Relaxed structures from a DFT study of interstitial Ta in HfO2 (P21/c)

They can include metastable forms and reference structures, such as a clean host or a free molecule. Learned potentials proposed many of the starting structures, and made any amorphous part.

A periodic cell (Hf48O96Ta, charge +1), relaxed in HSE06:
145
Lattice="-4.2489 10.3633 -5.2169 4.2489 10.3633 5.2169 11.0918 -5.1816 -5.2374" pbc="T T T"
Hf 7.764 5.385 -8.932
O 6.203 6.506 -7.961
O 6.68 3.85 -7.744
O 6.65 9.023 -7.729
O 8.497 0.891 -7.067
O 8.506 6.065 -7.053
O 3.374 6.046 -7.008
O 8.462 11.23 -7.043
Hf 5.106 4.972 -6.757
Hf 5.084 10.146 -6.745
Hf 7.301 2.37 -6.324
Hf 2.202 7.557 -6.296
Hf 7.312 7.558 -6.318
O 8.996 -1.699 -5.995
O 3.95 3.459 -6.042
O 9.015 3.452 -6.009
O -1.226 8.633 -6.047
O 3.909 8.644 -6.022
O 9.046 8.627 -6.035
O 10.852 -3.949 -5.352
O 10.841 11.622 -5.366
O 10.82 1.167 -5.329
O 5.745 1.25 -5.345
O 11.009 6.334 -5.29
O 0.622 6.436 -5.334
O 5.752 6.446 -5.346
O 0.631 11.61 -5.342
O 5.743 11.619 -5.338
O 6.242 3.931 -5.128
O 1.077 9.095 -5.053
O 6.236 9.107 -5.135
O 2.943 12.084 -4.453
O 8.031 1.702 -4.431
O 2.927 6.916 -4.399
O 8.076 6.886 -4.437
O -2.162 12.053 -4.431
O 8.066 12.094 -4.438
Hf -0.506 7.932 -4.197
Hf 9.777 13.183 -4.161
Hf 9.766 -2.384 -4.132
Hf 4.675 2.802 -4.147
Hf 9.722 2.783 -4.114
Hf 4.655 7.997 -4.134
Hf 9.749 8.014 -4.124
Hf -0.464 13.169 -4.14
Hf 4.652 13.172 -4.124
Hf 6.87 0.207 -3.685
Hf 11.962 0.186 -3.708
Hf 1.778 5.379 -3.709
Hf 6.87 5.398 -3.709
Hf 1.779 10.608 -3.741
Hf 6.887 10.582 -3.727
Hf 11.976 10.576 -3.704
Hf 6.872 15.759 -3.679
O 8.592 -0.876 -3.407
O 3.499 4.311 -3.445
O 8.585 4.318 -3.397
Hf 11.8 5.41 -3.435
O -1.552 9.466 -3.383
O 3.519 9.546 -3.443
O 8.617 9.51 -3.438
O 3.468 14.672 -3.412
O 8.607 14.684 -3.431
O 5.363 11.718 -2.75
O 5.304 1.327 -2.727
O 10.418 1.335 -2.724
O 5.288 6.507 -2.737
O 0.196 6.569 -2.728
O 0.222 11.734 -2.721
O 10.42 11.712 -2.745
O 5.309 16.891 -2.704
O 10.293 6.609 -2.618
O 5.865 9.001 -2.55
O 5.776 -1.33 -2.471
O 0.662 3.848 -2.507
O 5.799 3.838 -2.518
O 10.913 9.06 -2.492
O 5.782 14.227 -2.489
O 0.653 14.267 -2.52
O 10.819 3.854 -2.411
O 0.896 9.191 -2.232
O 2.638 11.437 -1.904
O 2.486 0.855 -1.82
O 7.622 0.875 -1.816
O 2.479 5.938 -1.805
O 7.566 6.036 -1.8
O 12.733 6.111 -1.756
O 7.624 11.227 -1.824
O 2.495 16.438 -1.837
Hf 4.335 10.181 -1.571
Hf 4.204 -0.214 -1.529
Hf -0.919 4.925 -1.523
Hf 4.241 4.948 -1.54
Hf 9.26 4.976 -1.457
Hf -0.917 10.13 -1.493
Hf 9.325 10.157 -1.524
Hf -0.923 15.348 -1.537
Hf 4.223 15.353 -1.537
Hf 1.333 2.375 -1.092
Hf 6.432 2.37 -1.103
Hf 11.547 2.374 -1.08
Hf 1.319 7.4 -1.07
Hf 6.43 7.568 -1.101
Hf 6.479 12.762 -1.101
Hf 1.318 12.875 -1.099
Hf 1.291 17.919 -1.13
Hf 11.507 7.606 -1.025
O 3.123 8.491 -0.96
O 13.277 3.48 -0.863
O 3.062 3.428 -0.824
O 8.138 3.457 -0.79
O 8.175 8.63 -0.818
O 3.029 13.905 -0.768
Ta 1.833 10.17 -0.469
O 4.869 6.435 -0.123
O 9.973 6.43 -0.062
O 4.954 11.663 -0.134
O 0.248 3.874 0.114
O 5.355 3.919 0.099
O 10.455 3.921 0.144
O 5.386 9.106 0.094
O 10.456 9.106 0.131
O 0.235 14.287 0.12
O 5.371 14.296 0.102
O 0.258 19.472 0.093
O 0.229 8.972 0.22
O 2.155 11.987 0.731
O 2.085 6.852 0.79
O 7.181 6.905 0.792
O 12.285 6.918 0.828
O 7.218 12.087 0.796
O 2.059 17.238 0.752
Hf 3.786 7.989 1.038
Hf 8.881 7.985 1.099
Hf 3.807 13.166 1.064
Hf 6.004 5.407 1.503
Hf 6.014 10.595 1.493
O 2.484 9.506 1.642
O 2.588 4.288 1.807
O 7.718 9.497 1.798
O 2.583 14.631 1.82
O 4.423 6.539 2.47
O 4.432 11.695 2.484
O 4.85 9.045 2.676
Hf 3.364 10.182 3.686

A periodic cell (Hf48O96Ta, net moment 1 μB), relaxed in HSE06:
145
Lattice="-4.2489 10.3633 -5.2169 4.2489 10.3633 5.2169 11.0918 -5.1816 -5.2374" pbc="T T T"
Hf 7.749 5.398 -8.938
O 6.181 6.516 -7.994
O 6.658 9.025 -7.771
O 6.652 3.861 -7.735
O 8.489 11.245 -7.053
O 8.46 0.874 -7.012
O 8.483 6.048 -7.044
O 3.362 6.059 -7.043
Hf 5.078 4.972 -6.772
Hf 5.093 10.151 -6.796
Hf 7.323 7.568 -6.352
Hf 7.273 2.381 -6.313
Hf 2.182 7.577 -6.326
O 9.033 -1.728 -6.069
O 8.982 3.457 -6.05
O 3.915 8.641 -6.069
O 9.026 8.649 -6.056
O 3.911 3.46 -6.043
O -1.218 8.67 -6.005
O 10.872 -3.905 -5.413
O 10.865 1.265 -5.358
O 5.749 6.439 -5.385
O 5.75 11.62 -5.387
O 5.704 1.245 -5.335
O 0.615 6.484 -5.333
O 10.784 6.458 -5.33
O 0.598 11.614 -5.327
O 10.848 11.64 -5.341
O 6.234 9.119 -5.2
O 6.191 3.919 -5.119
O 1.109 9.126 -5.097
O 2.956 6.891 -4.461
O 8.007 1.718 -4.428
O 8.017 6.932 -4.423
O -2.164 12.096 -4.404
O 2.926 12.058 -4.39
O 8.061 12.099 -4.447
Hf 9.77 -2.365 -4.173
Hf 9.723 2.781 -4.151
Hf 4.696 7.952 -4.219
Hf 9.763 7.995 -4.151
Hf 4.653 13.168 -4.154
Hf 4.608 2.787 -4.143
Hf -0.459 7.997 -4.127
Hf -0.427 13.166 -4.106
Hf 9.772 13.184 -4.145
Hf 6.931 10.572 -3.789
Hf 6.846 0.209 -3.703
Hf 12.021 0.231 -3.73
Hf 1.779 5.439 -3.704
Hf 6.88 5.375 -3.73
Hf 1.764 10.546 -3.683
Hf 11.97 10.604 -3.702
Hf 6.872 15.767 -3.712
Hf 11.793 5.383 -3.622
O 8.586 -0.86 -3.457
O 3.495 9.448 -3.451
O 8.645 9.541 -3.471
O 3.453 4.297 -3.403
O 8.594 4.318 -3.445
O -1.615 9.514 -3.403
O 3.488 14.665 -3.414
O 8.588 14.681 -3.429
O 10.432 1.322 -2.766
O 5.295 6.481 -2.767
O 5.369 11.689 -2.814
O 5.268 1.327 -2.726
O 0.217 6.53 -2.707
O 10.298 6.574 -2.671
O 5.918 8.937 -2.663
O 0.247 11.686 -2.685
O 10.41 11.717 -2.726
O 5.309 16.89 -2.727
O 5.751 -1.317 -2.499
O 0.673 3.8 -2.5
O 5.774 3.821 -2.506
O 10.823 3.825 -2.48
O 0.697 9.04 -2.47
O 10.925 9.052 -2.517
O 0.684 14.197 -2.486
O 5.789 14.208 -2.515
O 2.39 0.886 -1.87
O 7.603 0.865 -1.822
O 7.587 5.958 -1.824
O 12.656 6.007 -1.781
O 2.546 6.114 -1.83
O 7.605 11.202 -1.839
O 2.533 16.44 -1.815
Hf 4.448 10.118 -1.731
O 2.601 11.225 -1.679
Hf 4.151 -0.198 -1.565
Hf -0.904 4.989 -1.519
Hf 4.242 4.971 -1.536
Hf 9.305 4.956 -1.501
Hf -0.9 10.138 -1.496
Hf 9.333 10.142 -1.542
Hf -0.885 15.345 -1.526
Hf 4.245 15.353 -1.54
Hf 6.479 7.516 -1.151
Hf 1.371 2.416 -1.054
Hf 6.419 2.354 -1.087
Hf 11.552 2.377 -1.114
Hf 1.335 7.564 -1.053
Hf 11.537 7.567 -1.094
Hf 6.461 12.74 -1.11
Hf 1.331 17.915 -1.082
Hf 1.304 12.766 -1.046
O 8.238 8.566 -0.88
O 8.141 3.43 -0.807
O 3.055 3.484 -0.775
O 13.255 3.468 -0.791
O 3.033 13.862 -0.812
O 3.047 8.791 -0.724
O 4.832 11.699 -0.212
O 4.9 6.416 -0.128
O 9.992 6.417 -0.098
O 5.599 9.026 -0.066
O 0.251 3.947 0.102
O 5.368 3.909 0.118
O 10.459 3.915 0.108
O 0.149 9.071 0.132
O 10.473 9.104 0.109
O 0.232 14.322 0.101
O 5.38 14.369 0.082
O 0.227 19.49 0.112
Ta 3.04 10.605 0.403
O 2.129 6.876 0.757
O 7.214 6.857 0.765
O 12.3 6.916 0.791
O 7.133 12.077 0.768
O 2.053 17.31 0.822
O 1.926 12.345 0.972
Hf 3.9 7.991 1.063
Hf 8.882 7.988 1.067
Hf 3.783 13.313 1.067
Hf 5.889 10.507 1.427
Hf 6.03 5.39 1.518
O 2.632 4.306 1.811
O 7.685 9.463 1.79
O 2.658 14.825 1.789
O 2.426 9.306 1.895
O 4.161 11.55 2.238
O 4.481 6.493 2.514
O 4.921 9.008 2.734
Hf 3.315 10.134 3.709

A periodic cell (Hf48O96Ta, charge -2, net moment 1 μB), relaxed in HSE06:
145
Lattice="-4.2489 10.3633 -5.2169 4.2489 10.3633 5.2169 11.0918 -5.1816 -5.2374" pbc="T T T"
Hf 7.739 5.456 -8.991
Ta 8.642 2.711 -8.152
O 6.158 6.537 -7.957
O 6.758 3.881 -7.724
O 6.655 9.039 -7.745
O 8.482 6.056 -7.066
O 8.439 0.88 -7.033
O 3.402 6.029 -7.03
O 8.454 11.217 -7.048
Hf 5.098 4.948 -6.771
Hf 5.109 10.166 -6.747
Hf 2.256 7.563 -6.343
Hf 7.306 7.55 -6.337
Hf 7.078 2.332 -6.14
O 8.887 3.476 -6.088
O 3.978 8.618 -6.053
O 9.007 8.638 -6.052
O 8.984 -1.675 -5.994
O 3.913 3.428 -6.013
O -1.096 8.622 -6.023
O 10.83 -3.834 -5.381
O 10.813 1.278 -5.377
O 0.753 6.433 -5.385
O 10.847 6.412 -5.362
O 10.811 11.568 -5.352
O 5.748 6.427 -5.347
O 5.741 11.632 -5.335
O 0.617 11.652 -5.304
O 5.599 1.159 -5.202
O 1.265 9.188 -5.183
O 6.153 3.917 -5.069
O 6.245 9.121 -5.118
O 8.008 1.693 -4.384
O 2.97 6.93 -4.414
O 8.042 6.882 -4.448
O 2.946 12.129 -4.407
O 8.081 12.061 -4.422
O -2.214 12.194 -4.418
Hf 9.77 -2.359 -4.154
Hf 9.749 2.787 -4.173
Hf -0.236 7.978 -4.197
Hf 9.748 7.977 -4.167
Hf 4.596 2.784 -4.079
Hf 4.683 8.004 -4.14
Hf 9.916 13.124 -4.134
Hf -0.454 13.189 -4.131
Hf 4.666 13.192 -4.125
Hf 11.984 0.231 -3.725
Hf 1.808 5.389 -3.714
Hf 6.869 5.397 -3.702
Hf 11.955 5.384 -3.744
Hf 1.787 10.606 -3.699
Hf 6.89 10.599 -3.7
Hf 11.906 10.56 -3.674
Hf 6.915 15.73 -3.705
Hf 6.847 0.172 -3.65
O -1.474 9.752 -3.569
O 8.578 -0.873 -3.401
O 3.504 4.326 -3.4
O 8.577 4.292 -3.445
O 8.558 9.45 -3.408
O 3.531 9.536 -3.448
O 3.478 14.686 -3.399
O 8.64 14.651 -3.403
O 10.399 1.341 -2.758
O 10.392 6.497 -2.761
O 5.349 16.874 -2.752
O 5.302 1.344 -2.662
O 0.327 6.448 -2.73
O 5.319 6.513 -2.731
O 0.218 11.732 -2.705
O 5.307 11.717 -2.731
O 10.194 11.645 -2.595
O 5.795 -1.344 -2.516
O 0.684 3.841 -2.507
O 5.798 3.846 -2.481
O 10.889 3.835 -2.534
O 5.791 9.015 -2.499
O 10.863 8.994 -2.511
O 0.821 9.067 -2.537
O 0.674 14.214 -2.496
O 5.794 14.218 -2.493
O 12.694 6.069 -1.854
O 2.486 0.84 -1.767
O 7.607 0.854 -1.774
O 7.62 6.042 -1.826
O 2.558 6.06 -1.795
O 7.543 11.174 -1.756
O 2.534 11.258 -1.813
O 2.491 16.449 -1.807
Hf 9.344 4.962 -1.55
Hf -0.883 10.136 -1.597
Hf 4.243 -0.193 -1.511
Hf -0.887 4.951 -1.542
Hf 4.246 4.978 -1.502
Hf 4.227 10.144 -1.527
Hf 9.297 10.114 -1.509
Hf -0.884 15.338 -1.543
Hf 4.18 15.361 -1.524
Hf 1.335 2.393 -1.102
Hf 6.449 2.394 -1.065
Hf 11.594 2.38 -1.076
Hf 6.435 7.548 -1.09
Hf 1.337 7.56 -1.111
Hf 11.545 7.558 -1.1
Hf 1.319 12.738 -1.081
Hf 6.421 12.736 -1.076
O 3.074 3.458 -0.831
O 8.173 3.47 -0.811
O 13.262 3.46 -0.828
O 3.059 8.644 -0.811
O 8.148 8.59 -0.796
O 3.031 13.841 -0.784
Hf 1.388 18.014 -0.743
O 9.997 6.423 -0.139
O 4.881 6.453 -0.112
O 4.866 11.6 -0.115
O 0.131 19.656 -0.02
O 5.363 3.947 0.126
O 10.483 3.926 0.102
O 0.233 3.967 0.087
O 0.198 9.079 0.067
O 5.367 9.092 0.109
O 10.472 9.075 0.111
O 0.212 14.256 0.096
O 5.337 14.285 0.119
O 2.043 6.917 0.789
O 7.19 6.892 0.796
O 12.308 6.889 0.788
O 2.069 12.047 0.782
O 2.414 16.884 0.77
O 7.123 12.117 0.859
Hf 3.798 7.974 1.112
Hf 8.897 7.967 1.084
Hf 3.768 13.172 1.089
Hf 5.989 10.534 1.543
Hf 5.991 5.444 1.577
O 2.602 4.325 1.781
O 2.576 9.476 1.781
O 7.754 9.516 1.798
O 2.543 14.555 1.903
O 4.359 6.466 2.454
O 4.439 11.699 2.484
O 4.913 9.022 2.703
Hf 3.328 10.168 3.641

A periodic cell (Hf48O96Ta, charge -3), relaxed in HSE06:
145
Lattice="-4.2489 10.3633 -5.2169 4.2489 10.3633 5.2169 11.0918 -5.1816 -5.2374" pbc="T T T"
Hf 7.742 5.371 -8.898
O 6.161 6.531 -7.942
O 6.455 3.956 -7.704
O 6.66 9.031 -7.718
O 3.326 6.048 -7.065
O 8.545 6.134 -7.125
O 8.526 11.249 -7.01
O 8.267 0.602 -6.866
Hf 5.109 10.193 -6.782
Hf 5.009 4.991 -6.725
Hf 2.243 7.589 -6.381
Hf 7.038 2.39 -6.314
Hf 7.33 7.543 -6.332
O 3.974 8.611 -6.099
O -1.145 8.664 -6.09
O 9.059 -1.826 -6.033
O 3.865 3.431 -6.037
O 8.671 3.781 -6.042
O 9.026 8.672 -6.028
O 0.717 6.435 -5.402
O 5.756 6.451 -5.352
O 0.618 11.653 -5.35
O 10.858 -3.973 -5.319
O 5.555 1.168 -5.261
O 10.885 6.455 -5.336
O 1.268 9.215 -5.26
O 5.727 11.634 -5.347
O 10.896 11.656 -5.305
O 10.994 1.07 -5.2
O 6.079 3.94 -5.064
O 6.23 9.128 -5.123
O 7.928 1.737 -4.464
Hf 9.701 2.682 -4.522
O 8.067 6.879 -4.457
O 2.942 6.933 -4.446
O -2.148 12.038 -4.448
O 2.948 12.13 -4.448
O 8.037 12.081 -4.422
Hf -0.214 8.025 -4.32
Hf 4.675 7.993 -4.162
Hf 9.783 7.991 -4.16
Hf 9.766 -2.395 -4.136
Hf 4.594 2.796 -4.112
Hf -0.457 13.158 -4.135
Hf 4.659 13.175 -4.15
Hf 9.793 13.163 -4.109
Hf 6.853 0.198 -3.74
Hf 12.025 0.192 -3.651
Hf 1.748 5.414 -3.686
Hf 6.92 5.361 -3.718
Hf 11.974 5.382 -3.698
Hf 1.79 10.613 -3.726
Hf 6.873 10.584 -3.709
Hf 6.851 15.747 -3.743
Hf 11.971 10.647 -3.615
O 8.613 -0.837 -3.473
O -1.571 9.478 -3.45
O 3.555 9.557 -3.482
O 3.449 4.332 -3.422
O 8.614 4.271 -3.446
O 8.547 9.451 -3.424
O 3.472 14.676 -3.414
O 8.521 14.664 -3.446
O 5.287 16.88 -2.768
O 5.303 1.344 -2.719
O 10.435 1.341 -2.72
O 0.111 6.482 -2.749
O 5.303 6.503 -2.746
O 10.421 6.508 -2.747
O 10.169 11.642 -2.681
O 0.229 11.73 -2.723
O 5.297 11.712 -2.74
O 5.791 -1.342 -2.582
O 0.936 9.077 -2.636
O 0.693 3.831 -2.492
O 5.75 3.848 -2.484
O 10.998 3.902 -2.459
O 5.783 9.002 -2.506
O 10.865 8.99 -2.533
O 0.707 14.225 -2.477
O 5.771 14.211 -2.504
Ta -1.793 7.591 -2.327
O 2.513 0.873 -1.831
O 7.595 0.853 -1.831
O 7.617 6.031 -1.842
O 12.743 6.038 -1.803
O 2.465 6.075 -1.834
O 7.534 11.167 -1.772
O 2.539 11.282 -1.828
O 2.524 16.43 -1.81
Hf 4.248 -0.17 -1.589
Hf 9.358 4.914 -1.604
Hf -0.809 10.121 -1.583
Hf -0.909 4.937 -1.463
Hf 4.18 4.989 -1.533
Hf 4.205 10.128 -1.539
Hf 9.302 10.112 -1.531
Hf -0.85 15.339 -1.486
Hf 4.226 15.326 -1.536
Hf 1.313 2.361 -1.075
Hf 6.448 2.392 -1.106
Hf 11.557 2.39 -1.122
Hf 6.426 7.527 -1.116
Hf 11.554 7.542 -1.113
Hf 1.189 7.599 -1.107
Hf 1.338 12.746 -1.064
Hf 6.405 12.717 -1.094
Hf 1.363 17.935 -1.061
O 13.308 3.446 -0.801
O 3.032 3.47 -0.805
O 8.153 3.47 -0.821
O 8.143 8.58 -0.831
O 3.019 8.668 -0.81
O 3.048 13.847 -0.784
O 9.982 6.413 -0.156
O 4.861 6.433 -0.124
O 4.844 11.602 -0.115
O 5.345 3.935 0.117
O 10.456 3.907 0.092
O 0.279 9.143 0.119
O 5.359 9.093 0.097
O 10.476 9.069 0.067
O 0.241 14.318 0.119
O 5.341 14.295 0.113
O 0.296 19.451 0.124
O 0.266 3.834 0.151
O 2.102 6.896 0.814
O 7.168 6.886 0.788
O 12.268 6.908 0.808
O 2.084 12.088 0.82
O 7.109 12.114 0.823
O 2.265 17.224 0.803
Hf 8.892 7.967 1.042
Hf 3.757 7.984 1.061
Hf 3.777 13.191 1.113
Hf 5.998 5.395 1.527
Hf 5.981 10.564 1.511
O 7.736 9.514 1.746
O 2.658 4.293 1.838
O 2.642 9.507 1.811
O 2.605 14.678 1.839
O 4.461 6.525 2.516
O 4.436 11.691 2.511
O 4.948 9.022 2.734
Hf 3.361 10.129 3.709
